Relaxed structures from a DFT study of CpH adsorbed on Mo(110)

They can include metastable forms and reference structures, such as a clean host or a free molecule. Learned potentials proposed many of the starting structures, and made any amorphous part.

A slab (C5H6Mo64), relaxed in rev-vdW-DF2 with the first 32 atoms held:
75
Lattice="10.9074 0 0 -3.6358 10.2836 0 0 0 22.5" pbc="T T F"
Mo 0 0 6
Mo 2.727 0 6
Mo 5.454 0 6
Mo 8.181 0 6
Mo -0.909 2.571 6
Mo 1.818 2.571 6
Mo 4.545 2.571 6
Mo 7.272 2.571 6
Mo -1.818 5.142 6
Mo 0.909 5.142 6
Mo 3.636 5.142 6
Mo 6.363 5.142 6
Mo -2.727 7.713 6
Mo 0 7.713 6
Mo 2.727 7.713 6
Mo 5.454 7.713 6
Mo 0.909 1.285 8.226
Mo 3.636 1.285 8.226
Mo 6.363 1.285 8.226
Mo 9.089 1.285 8.226
Mo 0 3.856 8.226
Mo 2.727 3.856 8.226
Mo 5.454 3.856 8.226
Mo 8.181 3.856 8.226
Mo -0.909 6.427 8.226
Mo 1.818 6.427 8.226
Mo 4.545 6.427 8.226
Mo 7.272 6.427 8.226
Mo -1.818 8.998 8.226
Mo 0.909 8.998 8.226
Mo 3.636 8.998 8.226
Mo 6.363 8.998 8.226
Mo 3.626 5.128 10.441
Mo 0.001 0.002 10.478
Mo 2.729 0.002 10.465
Mo 5.462 -0.001 10.456
Mo 8.173 0.008 10.461
Mo -0.908 2.573 10.465
Mo 1.815 2.566 10.469
Mo 4.555 2.559 10.455
Mo 7.272 2.572 10.451
Mo -1.821 5.15 10.456
Mo 0.894 5.148 10.455
Mo 6.34 5.156 10.49
Mo -2.716 7.708 10.461
Mo 0.001 7.713 10.451
Mo 2.747 7.696 10.49
Mo 5.457 7.718 10.462
Mo 2.705 3.826 12.544
Mo 0.906 1.281 12.61
Mo 3.653 1.278 12.6
Mo 6.363 1.306 12.612
Mo 9.09 1.305 12.609
Mo -0.013 3.87 12.6
Mo 5.521 3.852 12.629
Mo 8.209 3.858 12.594
Mo -0.89 6.435 12.612
Mo 7.308 6.447 12.606
Mo 1.792 6.489 12.628
Mo -1.8 9.005 12.609
Mo 0.901 9.025 12.594
Mo 3.642 9.039 12.606
Mo 6.379 9.021 12.562
Mo 4.547 6.43 12.828
C 4.951 5.029 14.672
C 3.093 6.344 14.671
H 2.912 4.117 14.752
H 5.672 4.212 14.904
C 5.413 6.405 14.893
H 2.081 6.751 14.902
C 4.235 7.238 14.893
C 3.513 4.966 15.169
H 6.416 6.699 15.217
H 4.178 8.281 15.218
H 3.428 4.847 16.271

A slab (C5H6Mo64), relaxed in rev-vdW-DF2 with the first 32 atoms held:
75
Lattice="10.9074 0 0 -3.6358 10.2836 0 0 0 22.5" pbc="T T F"
Mo 0 0 6
Mo 2.727 0 6
Mo 5.454 0 6
Mo 8.181 0 6
Mo -0.909 2.571 6
Mo 1.818 2.571 6
Mo 4.545 2.571 6
Mo 7.272 2.571 6
Mo -1.818 5.142 6
Mo 0.909 5.142 6
Mo 3.636 5.142 6
Mo 6.363 5.142 6
Mo -2.727 7.713 6
Mo 0 7.713 6
Mo 2.727 7.713 6
Mo 5.454 7.713 6
Mo 0.909 1.285 8.226
Mo 3.636 1.285 8.226
Mo 6.363 1.285 8.226
Mo 9.089 1.285 8.226
Mo 0 3.856 8.226
Mo 2.727 3.856 8.226
Mo 5.454 3.856 8.226
Mo 8.181 3.856 8.226
Mo -0.909 6.427 8.226
Mo 1.818 6.427 8.226
Mo 4.545 6.427 8.226
Mo 7.272 6.427 8.226
Mo -1.818 8.998 8.226
Mo 0.909 8.998 8.226
Mo 3.636 8.998 8.226
Mo 6.363 8.998 8.226
Mo 2.745 0.012 10.442
Mo -0.903 2.565 10.454
Mo 1.815 2.577 10.458
Mo 4.547 2.574 10.47
Mo 7.275 2.569 10.469
Mo 0.898 5.149 10.464
Mo 3.636 5.147 10.46
Mo 6.345 5.129 10.453
Mo 9.086 5.141 10.462
Mo -0.009 7.721 10.488
Mo 2.723 7.72 10.466
Mo 5.454 7.708 10.469
Mo 8.177 7.687 10.452
Mo -3.627 10.272 10.465
Mo 1.83 10.28 10.467
Mo 4.547 10.277 10.459
Mo 0.905 1.319 12.612
Mo 3.657 1.326 12.567
Mo 6.368 1.273 12.609
Mo 9.102 1.268 12.601
Mo -0.007 3.841 12.603
Mo 8.182 3.814 12.585
Mo 2.728 3.869 12.606
Mo 5.459 3.877 12.603
Mo 1.841 6.41 12.58
Mo 4.568 6.432 12.6
Mo 7.299 6.428 12.623
Mo 3.631 8.994 12.614
Mo 6.353 9.023 12.623
Mo -0.928 6.371 12.707
Mo 0.924 8.982 12.65
Mo -1.775 9.086 12.655
C 7.857 8.316 14.497
H -0.192 6.439 14.593
C -2.443 6.926 14.573
C -0.73 8.618 14.697
C -2.014 9.311 14.805
H 6.838 8.491 14.9
C -0.998 7.153 15.031
H 0.165 9.094 15.131
H 7.926 6.176 15.174
H -2.206 10.24 15.343
H -0.871 6.907 16.103

A slab (C5H6Mo64), relaxed in rev-vdW-DF2 with the first 32 atoms held:
75
Lattice="10.9074 0 0 -3.6358 10.2836 0 0 0 22.5" pbc="T T F"
Mo 0 0 6
Mo 2.727 0 6
Mo 5.454 0 6
Mo 8.181 0 6
Mo -0.909 2.571 6
Mo 1.818 2.571 6
Mo 4.545 2.571 6
Mo 7.272 2.571 6
Mo -1.818 5.142 6
Mo 0.909 5.142 6
Mo 3.636 5.142 6
Mo 6.363 5.142 6
Mo -2.727 7.713 6
Mo 0 7.713 6
Mo 2.727 7.713 6
Mo 5.454 7.713 6
Mo 0.909 1.285 8.226
Mo 3.636 1.285 8.226
Mo 6.363 1.285 8.226
Mo 9.089 1.285 8.226
Mo 0 3.856 8.226
Mo 2.727 3.856 8.226
Mo 5.454 3.856 8.226
Mo 8.181 3.856 8.226
Mo -0.909 6.427 8.226
Mo 1.818 6.427 8.226
Mo 4.545 6.427 8.226
Mo 7.272 6.427 8.226
Mo -1.818 8.998 8.226
Mo 0.909 8.998 8.226
Mo 3.636 8.998 8.226
Mo 6.363 8.998 8.226
Mo 0.019 0.014 10.441
Mo -0.912 2.578 10.458
Mo 1.821 2.575 10.47
Mo 4.549 2.569 10.468
Mo 7.278 2.566 10.455
Mo 0.909 5.148 10.46
Mo 3.618 5.129 10.453
Mo 6.36 5.142 10.462
Mo 9.079 5.15 10.464
Mo -0.003 7.72 10.466
Mo 2.727 7.709 10.47
Mo 5.45 7.688 10.452
Mo 8.172 7.722 10.488
Mo -0.896 10.28 10.466
Mo 1.82 10.278 10.459
Mo 4.554 10.274 10.464
Mo 0.933 1.329 12.565
Mo 3.643 1.275 12.609
Mo 6.376 1.27 12.601
Mo 9.086 1.32 12.613
Mo 5.456 3.817 12.586
Mo 8.174 3.844 12.603
Mo 0.002 3.871 12.606
Mo 2.733 3.88 12.603
Mo -0.886 6.412 12.581
Mo 1.841 6.434 12.601
Mo 4.574 6.428 12.623
Mo 0.904 8.996 12.614
Mo 3.626 9.026 12.622
Mo 7.253 6.375 12.707
Mo -1.801 8.986 12.65
Mo 6.407 9.091 12.653
C 5.134 8.341 14.492
H 7.997 6.478 14.594
C 5.744 6.953 14.571
C 7.452 8.651 14.698
C 6.165 9.341 14.8
H 4.111 8.512 14.892
C 7.188 7.185 15.033
H -2.563 9.131 15.132
H 5.206 6.205 15.173
H 5.969 10.273 15.333
H 7.313 6.939 16.106

A slab (C5H6Mo64), relaxed in rev-vdW-DF2 with the first 32 atoms held:
75
Lattice="10.9074 0 0 -3.6358 10.2836 0 0 0 22.5" pbc="T T F"
Mo 0 0 6
Mo 2.727 0 6
Mo 5.454 0 6
Mo 8.181 0 6
Mo -0.909 2.571 6
Mo 1.818 2.571 6
Mo 4.545 2.571 6
Mo 7.272 2.571 6
Mo -1.818 5.142 6
Mo 0.909 5.142 6
Mo 3.636 5.142 6
Mo 6.363 5.142 6
Mo -2.727 7.713 6
Mo 0 7.713 6
Mo 2.727 7.713 6
Mo 5.454 7.713 6
Mo 0.909 1.285 8.226
Mo 3.636 1.285 8.226
Mo 6.363 1.285 8.226
Mo 9.089 1.285 8.226
Mo 0 3.856 8.226
Mo 2.727 3.856 8.226
Mo 5.454 3.856 8.226
Mo 8.181 3.856 8.226
Mo -0.909 6.427 8.226
Mo 1.818 6.427 8.226
Mo 4.545 6.427 8.226
Mo 7.272 6.427 8.226
Mo -1.818 8.998 8.226
Mo 0.909 8.998 8.226
Mo 3.636 8.998 8.226
Mo 6.363 8.998 8.226
Mo 7.255 2.548 10.431
Mo 0.016 7.736 10.431
Mo -0.002 0.005 10.452
Mo 2.721 0.005 10.465
Mo 5.454 0 10.465
Mo 1.804 2.581 10.465
Mo 4.538 2.574 10.465
Mo 9.989 2.579 10.475
Mo 0.898 5.148 10.475
Mo 3.631 5.142 10.452
Mo 6.363 5.138 10.459
Mo 9.085 5.145 10.464
Mo -2.723 7.714 10.459
Mo 2.736 7.708 10.471
Mo 5.475 7.698 10.482
Mo 4.552 10.277 10.47
Mo 9.097 1.25 12.602
Mo 0.9 1.287 12.604
Mo 3.634 1.287 12.6
Mo 6.361 1.271 12.584
Mo 8.165 3.837 12.619
Mo 2.724 3.865 12.603
Mo 5.422 3.861 12.58
Mo -0.896 6.45 12.619
Mo 1.855 6.433 12.601
Mo 4.56 6.413 12.598
Mo -1.833 9.028 12.579
Mo 0.922 9.005 12.585
Mo 3.625 9.007 12.616
Mo 6.382 8.99 12.598
Mo 0.032 3.835 12.681
Mo 7.334 6.383 12.75
H 0.215 3.708 14.741
C 8.86 3.837 14.735
C 7.964 5.028 14.675
C -0.665 5.797 14.733
C -2.088 6.241 14.674
C -0.667 4.331 15.134
H 7.026 5.022 15.236
H -2.398 7.127 15.237
H 8.479 2.965 15.275
H 0.029 6.449 15.275
H -0.482 4.202 16.221
